Relaxed structures: MgAg2SiTe4

In MgAg2SiTe4, one Ag atom in 8 was replaced by Na, Zn or Au. All runs used one cell of 32 atoms, in which the atoms and the lattice relaxed.

Na substituting for Ag in MgAg2SiTe4 (I-42m), 1 in 8, relaxed in r2SCAN (VASP):
{"group": "I-4", "cell": {"a": 8.922, "c": 25.503}, "sites": [["Ag", "2a", 0, 0, 0], ["Ag", "2c", 0, 0.5, 0.25], ["Ag", "2d", 0, 0.5, 0.75], ["Ag", "4e", 0, 0, 0.2534], ["Ag", "4f", 0, 0.5, 0.5011], ["Mg", "8g", 0.2473, 0.2478, 0.127], ["Na", "2b", 0, 0, 0.5], ["Si", "8g", 0.246, 0.752, 0.1266], ["Te", "8g", 0.0205, 0.754, 0.1873], ["Te", "8g", 0.0208, 0.2606, 0.4303], ["Te", "8g", 0.0209, 0.2488, 0.9342], ["Te", "8g", 0.022, 0.7474, 0.6844]]}

Na substituting for Ag in MgAg2SiTe4 (I-42m), 1 in 8, relaxed in PBEsol (VASP):
{"group": "I-4", "cell": {"a": 8.918, "c": 24.889}, "sites": [["Ag", "2a", 0, 0, 0], ["Ag", "2c", 0, 0.5, 0.25], ["Ag", "2d", 0, 0.5, 0.75], ["Ag", "4e", 0, 0, 0.2541], ["Ag", "4f", 0, 0.5, 0.5016], ["Mg", "8g", 0.2467, 0.2473, 0.1273], ["Na", "2b", 0, 0, 0.5], ["Si", "8g", 0.2453, 0.7526, 0.1267], ["Te", "8g", 0.0203, 0.7545, 0.1892], ["Te", "8g", 0.0205, 0.2485, 0.9356], ["Te", "8g", 0.0205, 0.2633, 0.4308], ["Te", "8g", 0.0219, 0.747, 0.6855]]}

Zn substituting for Ag in MgAg2SiTe4 (I-42m), 1 in 8, relaxed in r2SCAN (VASP):
{"group": "I-4", "cell": {"a": 8.965, "c": 24.915}, "sites": [["Ag", "2a", 0, 0, 0], ["Ag", "2c", 0, 0.5, 0.25], ["Ag", "2d", 0, 0.5, 0.75], ["Ag", "4e", 0, 0, 0.246], ["Ag", "4f", 0, 0.5, 0.5002], ["Mg", "8g", 0.2467, 0.7494, 0.8751], ["Si", "8g", 0.2436, 0.7493, 0.6245], ["Te", "8g", 0.0153, 0.2429, 0.4378], ["Te", "8g", 0.016, 0.7528, 0.6861], ["Te", "8g", 0.019, 0.2502, 0.9355], ["Te", "8g", 0.0214, 0.7454, 0.1828], ["Zn", "2b", 0, 0, 0.5]]}

Zn substituting for Ag in MgAg2SiTe4 (I-42m), 1 in 8, relaxed in PBEsol (VASP):
{"group": "I-4", "cell": {"a": 8.956, "c": 24.324}, "sites": [["Ag", "2a", 0, 0, 0], ["Ag", "2c", 0, 0.5, 0.25], ["Ag", "2d", 0, 0.5, 0.75], ["Ag", "4e", 0, 0, 0.246], ["Ag", "4f", 0, 0.5, 0.5004], ["Mg", "8g", 0.2463, 0.7493, 0.8745], ["Si", "8g", 0.244, 0.7494, 0.6246], ["Te", "8g", 0.0149, 0.2443, 0.4384], ["Te", "8g", 0.0165, 0.7527, 0.6877], ["Te", "8g", 0.0186, 0.2499, 0.9367], ["Te", "8g", 0.0214, 0.7458, 0.1844], ["Zn", "2b", 0, 0, 0.5]]}

Au substituting for Ag in MgAg2SiTe4 (I-42m), 1 in 8, relaxed in r2SCAN (VASP):
{"group": "I-4", "cell": {"a": 8.936, "c": 25.0}, "sites": [["Ag", "2a", 0, 0, 0], ["Ag", "2c", 0, 0.5, 0.25], ["Ag", "2d", 0, 0.5, 0.75], ["Ag", "4e", 0, 0, 0.249], ["Ag", "4f", 0, 0.5, 0.0003], ["Au", "2b", 0, 0, 0.5], ["Mg", "8g", 0.2487, 0.2501, 0.6245], ["Si", "8g", 0.249, 0.7506, 0.6246], ["Te", "8g", 0.0203, 0.2475, 0.436], ["Te", "8g", 0.0207, 0.7489, 0.1842], ["Te", "8g", 0.0207, 0.7507, 0.6851], ["Te", "8g", 0.0211, 0.2503, 0.9351]]}

Au substituting for Ag in MgAg2SiTe4 (I-42m), 1 in 8, relaxed in PBEsol (VASP):
{"group": "I-4", "cell": {"a": 8.926, "c": 24.415}, "sites": [["Ag", "2a", 0, 0, 0], ["Ag", "2c", 0, 0.5, 0.25], ["Ag", "2d", 0, 0.5, 0.75], ["Ag", "4e", 0, 0, 0.2492], ["Ag", "4f", 0, 0.5, 0.0001], ["Au", "2b", 0, 0, 0.5], ["Mg", "8g", 0.249, 0.2503, 0.625], ["Si", "8g", 0.2492, 0.7506, 0.6247], ["Te", "8g", 0.0195, 0.2483, 0.437], ["Te", "8g", 0.0206, 0.7506, 0.6865], ["Te", "8g", 0.0206, 0.2502, 0.9363], ["Te", "8g", 0.0206, 0.7492, 0.1858]]}
